Relaxed point defects in Al5Si (Cmmm)

Each is one defect in a periodic cell, named by the atoms that it adds and removes. Nearby atoms may have rearranged, and its site needn't be the most stable one. Unless it was free, the lattice is the bulk crystal's, which may come from another functional.

One Al vacancy (Al44Si9), relaxed in r2SCAN:
53
Lattice="5.9489 5.8916 3.9814 0 -11.7831 -7.9629 0 11.7831 -3.9814" pbc="T T T"
Al 0 -1.882 -9.979
Al 0 1.877 -9.983
Al 0 -7.909 -7.964
Al 1.96 -5.902 -7.968
Al 0 -3.921 -7.984
Al 1.99 -1.952 -7.955
Al 2.006 1.984 -7.955
Al 0 3.91 -7.982
Al 3.998 4.033 -7.955
Al 0 0.014 -7.932
Al 1.968 -7.868 -5.983
Si 0 -5.904 -5.988
Si 3.956 -5.902 -5.975
Al 1.968 -3.942 -5.977
Al 0 -1.965 -5.972
Al 3.976 -1.978 -5.966
Si 1.998 0 -5.972
Al 0 1.965 -5.972
Al 3.976 1.978 -5.978
Al 1.968 3.942 -5.967
Si 0 5.904 -5.957
Si 3.956 5.902 -5.969
Al 1.968 7.868 -5.962
Al 1.937 -5.892 -3.981
Al 3.998 -4.033 -3.989
Al 0 -3.91 -3.962
Al 2.006 -1.984 -3.989
Al 0 -0.014 -4.012
Al 3.989 -0.01 -3.987
Al 1.99 1.952 -3.99
Al 0 3.921 -3.96
Al 3.959 3.94 -3.973
Al 1.96 5.902 -3.976
Al 0 7.909 -3.981
Al 3.943 7.875 -3.974
Al 1.951 9.925 -3.974
Al 3.981 -1.977 -2.001
Al 0 -1.877 -1.962
Si 1.993 -0.01 -1.994
Al 0 1.882 -1.965
Al 3.981 1.95 -1.996
Al 1.972 3.914 -1.984
Si 0 5.892 -1.991
Si 3.951 5.892 -1.991
Al 1.972 7.869 -1.997
Al 3.981 9.833 -1.986
Si 1.993 11.793 -1.988
Al 3.981 13.76 -1.98
Al 4.012 0 0
Al 1.951 1.858 -0.007
Al 3.943 3.908 -0.008
Al 3.959 7.843 -0.008
Al 3.989 11.793 0.005

One Si vacancy (Al45Si8), relaxed in r2SCAN:
53
Lattice="5.9489 5.8916 3.9814 0 -11.7831 -7.9629 0 11.7831 -3.9814" pbc="T T T"
Al 0.018 -0.005 -11.922
Al 0.019 -1.936 -9.952
Al 0.019 1.936 -9.955
Al 0.003 -7.845 -7.963
Al 0.003 -3.938 -7.963
Al 1.983 -1.923 -7.978
Al 0.018 0.005 -7.986
Al 1.983 1.931 -7.983
Al 0.007 3.942 -7.963
Al 3.959 3.942 -7.963
Al 1.983 -7.843 -5.969
Si 0.024 -5.89 -5.971
Si 3.942 -5.89 -5.971
Al 1.983 -3.934 -5.984
Al 3.971 -1.953 -5.972
Al 3.98 1.958 -5.973
Al 1.983 3.93 -5.985
Si 0.033 5.892 -5.972
Si 3.933 5.892 -5.972
Al 1.983 7.853 -5.96
Si 1.983 0.014 -5.936
Al 1.983 -5.891 -3.982
Al 0.006 -3.943 -3.984
Al 3.96 -3.943 -3.984
Al 1.983 -1.962 -3.981
Al 3.97 0 -3.981
Al 1.983 1.962 -3.982
Al 0.006 3.943 -3.979
Al 3.96 3.943 -3.979
Al 1.983 5.891 -3.981
Al 0.007 7.841 -3.981
Al 3.959 7.841 -3.981
Al 1.983 9.852 -3.961
Al 3.948 11.778 -3.959
Al 3.98 -1.958 -1.99
Si 1.983 -0.014 -2.027
Al 3.971 1.953 -1.991
Al 1.983 3.934 -1.979
Al 5.944 3.939 -1.99
Si 0.024 5.89 -1.992
Si 3.942 5.89 -1.992
Al 1.983 7.843 -1.994
Al 5.935 7.849 -1.992
Al 3.947 9.847 -1.989
Al 3.947 13.72 -1.992
Al 1.983 1.923 0.015
Al 3.963 3.938 0
Al 1.983 5.892 0
Al 5.945 5.892 0
Al 3.963 7.845 0
Al 3.948 11.788 -0.023
Al 5.935 3.934 1.992
Al 5.944 7.844 1.99
